Relaxed point defects in MnFeAl12 (Amm2)

Each is one defect in a periodic cell, named by the atoms that it adds and removes. Nearby atoms may have rearranged, and its site needn't be the most stable one. Unless it was free, the lattice is the bulk crystal's, which may come from another functional.

One Mn vacancy (Al48Fe4Mn3, net moment 0.8 μB), relaxed in r2SCAN:
55
Lattice="0 7.4492 6.4046 0 -7.4492 6.4046 8.7195 0 -6.4046" pbc="T T T"
Al 5.807 0 -3.998
Al 7.372 0 -2.008
Al 4.412 -1.358 -1.645
Al 4.412 1.358 -1.645
Al 5.662 -3.699 -0.702
Al 5.662 3.699 -0.702
Al 2.207 -1.332 0.153
Al 2.207 1.332 0.153
Al 6.525 -1.307 0.267
Al 6.525 1.307 0.267
Fe 4.334 0 0.477
Al 7.417 -3.774 1.132
Al 7.417 3.774 1.132
Al 4.383 -5.083 1.571
Al 4.336 -2.367 1.571
Al 4.336 2.367 1.571
Al 4.383 5.083 1.571
Al 0 -1.361 2.034
Al 0 1.361 2.034
Al 2.913 0 2.407
Al 5.597 0 2.533
Al 2.197 -5.04 3.405
Al 6.55 -5.022 3.436
Al 2.169 -2.427 3.436
Al 6.522 -2.409 3.405
Al 2.169 2.427 3.436
Al 6.522 2.409 3.405
Al 2.197 5.04 3.405
Al 6.55 5.022 3.436
Fe 4.36 -3.725 3.684
Fe 4.36 3.725 3.684
Al 1.348 0 4.396
Al 7.417 0 4.381
Al 4.308 -1.358 4.76
Al 4.308 1.358 4.76
Al 0 -5.062 5.275
Al 0 -2.353 5.299
Al 0 2.353 5.299
Al 0 5.062 5.275
Al 3.057 -3.699 5.702
Al 3.057 3.699 5.702
Mn 0 0 6.411
Al 6.513 -1.332 6.558
Al 6.513 1.332 6.558
Al 2.195 -1.307 6.671
Al 2.195 1.307 6.671
Fe 4.385 0 6.882
Al 1.303 -3.774 7.537
Al 1.303 3.774 7.537
Al 0 -1.389 8.488
Al 0 1.389 8.488
Al 3.123 0 8.937
Mn 0 -3.73 9.587
Mn 0 3.73 9.587
Al 1.302 0 10.786

One Fe vacancy (Al48Fe3Mn4, net moment 1.1 μB), relaxed in r2SCAN:
55
Lattice="0 7.4492 6.4046 0 -7.4492 6.4046 8.7195 0 -6.4046" pbc="T T T"
Al 8.668 -1.355 -4.266
Al 8.668 1.355 -4.266
Al 5.708 0 -3.94
Al 7.262 0 -1.937
Al 4.36 -1.365 -1.581
Al 4.36 1.365 -1.581
Al 8.684 -2.366 -1.077
Al 8.684 2.366 -1.077
Al 5.663 -3.679 -0.664
Al 5.663 3.679 -0.664
Mn 0.019 0 0.024
Mn 8.7 0 0.024
Al 2.186 -1.332 0.316
Al 6.534 -1.332 0.316
Al 2.186 1.332 0.316
Al 6.534 1.332 0.316
Al 7.419 -3.75 1.17
Al 7.419 3.75 1.17
Al 4.36 -5.102 1.586
Al 4.36 -2.394 1.649
Al 4.36 2.394 1.649
Al 4.36 5.102 1.586
Al 3.06 0 2.518
Al 5.659 0 2.518
Mn 0 -3.725 3.221
Mn 0 3.725 3.221
Al 2.215 -5.02 3.426
Al 6.504 -5.02 3.426
Al 2.215 5.02 3.426
Al 6.504 5.02 3.426
Al 2.185 -2.409 3.479
Al 6.535 -2.409 3.479
Al 2.185 2.409 3.479
Al 6.535 2.409 3.479
Fe 4.36 -3.738 3.718
Fe 4.36 3.738 3.718
Al 1.224 0 4.342
Al 7.495 0 4.342
Al 4.36 -1.387 4.814
Al 4.36 1.387 4.814
Al 0.035 -5.083 5.327
Al 0.035 5.083 5.327
Al 3.057 -3.77 5.741
Al 3.057 3.77 5.741
Al 2.19 -1.306 6.594
Al 6.529 -1.306 6.594
Al 2.19 1.306 6.594
Al 6.529 1.306 6.594
Fe 4.36 0 6.893
Al 1.301 -3.699 7.575
Al 1.301 3.699 7.575
Al 0.051 -1.355 8.543
Al 0.051 1.355 8.543
Al 3.012 0 8.869
Al 1.458 0 10.873

One Al vacancy (Al47Fe4Mn4, net moment 2 μB), relaxed in r2SCAN:
55
Lattice="0 7.4492 6.4046 0 -7.4492 6.4046 8.7195 0 -6.4046" pbc="T T T"
Al 5.588 0 -3.828
Al 7.612 0 -2.153
Al 4.351 -1.349 -1.608
Al 4.351 1.349 -1.608
Al 8.714 -5.079 -1.097
Al 8.715 -2.332 -1.144
Al 8.715 2.332 -1.144
Al 8.714 5.079 -1.097
Al 5.697 -3.723 -0.705
Al 5.697 3.723 -0.705
Mn 0.003 0 0.003
Mn 8.702 0 0.027
Al 2.195 -1.298 0.245
Al 6.513 -1.291 0.219
Al 2.195 1.298 0.245
Al 6.513 1.291 0.219
Fe 4.337 0 0.517
Al 7.453 -3.707 1.131
Al 7.453 3.707 1.131
Al 4.298 -5.096 1.568
Al 4.33 -2.345 1.622
Al 4.33 2.345 1.622
Al 4.298 5.096 1.568
Al 0.04 -1.375 2.099
Al 0.04 1.375 2.099
Al 5.612 0 2.526
Al 2.892 0 2.629
Al 6.527 -5.044 3.396
Al 6.531 -2.434 3.411
Al 6.531 2.434 3.411
Al 6.527 5.044 3.396
Al 2.19 -5.011 3.476
Al 2.172 -2.384 3.511
Al 2.172 2.384 3.511
Al 2.19 5.011 3.476
Fe 4.368 -3.756 3.694
Fe 4.368 3.756 3.694
Al 7.39 0 4.369
Al 4.398 -1.368 4.772
Al 4.398 1.368 4.772
Al 3.081 -3.736 5.723
Al 3.081 3.736 5.723
Al 2.181 -1.289 6.449
Al 2.181 1.289 6.449
Al 6.529 -1.301 6.681
Al 6.529 1.301 6.681
Fe 4.354 0 6.884
Al 1.362 -3.7 7.586
Al 1.362 3.7 7.586
Al 0.032 -1.371 8.513
Al 0.032 1.371 8.513
Al 2.913 0 8.795
Mn 0.001 -3.715 9.601
Mn 0.001 3.715 9.601
Al 1.328 0 10.784
